Relaxed crystal structures

Lu2NiMnO6 (R3), relaxed in r2SCAN+U:
{"group": "R3", "cell": {"a": 5.326, "c": 13.406}, "sites": [["Lu", "3a", 0, 0, 0.29], ["Lu", "3a", 0, 0, 0.793], ["Ni", "3a", 0, 0, 0.0144], ["Mn", "3a", 0, 0, 0.5098], ["O", "9b", 0.0757, 0.3626, 0.0876], ["O", "9b", 0.6664, 0.9355, 0.5832]]}

NiMnTeO6 (P312), relaxed in r2SCAN+U:
{"group": "P312", "cell": {"a": 4.966, "c": 4.436}, "sites": [["Ni", "1a", 0, 0, 0], ["Mn", "1d", "1/3", "2/3", 0.5], ["Te", "1f", "2/3", "1/3", 0.5], ["O", "6l", 0.3522, 0.9958, 0.266]]}

NiMnMoO6 (P312), relaxed in r2SCAN+U:
{"group": "P312", "cell": {"a": 4.922, "c": 4.407}, "sites": [["Ni", "1a", 0, 0, 0], ["Mn", "1d", "1/3", "2/3", 0.5], ["Mo", "1f", "2/3", "1/3", 0.5], ["O", "6l", 0.3508, 0.9976, 0.2656]]}

NiMnSb2O8 (Imm2), relaxed in r2SCAN+U:
{"group": "Imm2", "cell": {"a": 6.558, "b": 6.442, "c": 6.098}, "sites": [["Ni", "2a", 0, 0, 0], ["Sb", "2a", 0, 0, 0.5063], ["Mn", "2b", 0, 0.5, 0.737], ["Sb", "2b", 0, 0.5, 0.2554], ["O", "4c", 0.3106, 0, 0.0088], ["O", "4c", 0.3099, 0, 0.4984], ["O", "4d", 0, 0.2021, 0.7465], ["O", "4d", 0, 0.1953, 0.2577]]}

NiMnTeO6 (P312), relaxed in r2SCAN+U:
{"group": "P312", "cell": {"a": 4.948, "c": 4.288}, "sites": [["Mn", "1a", 0, 0, 0], ["Ni", "1d", "1/3", "2/3", 0.5], ["Te", "1f", "2/3", "1/3", 0.5], ["O", "6l", 0.3373, 0.007, 0.2522]]}

Lu2NiMnO6 (P21/c), relaxed in PBE+U:
{"group": "P2_1/n", "cell": {"a": 5.214, "b": 5.562, "c": 7.549, "beta": 90.57}, "sites": [["Lu", "4e", 0.9776, 0.0733, 0.252], ["Ni", "2b", 0.5, 0, 0], ["Mn", "2c", 0, 0.5, 0], ["O", "4e", 0.1213, 0.4538, 0.2404], ["O", "4e", 0.6997, 0.3155, 0.0574], ["O", "4e", 0.6788, 0.2942, 0.435]]}
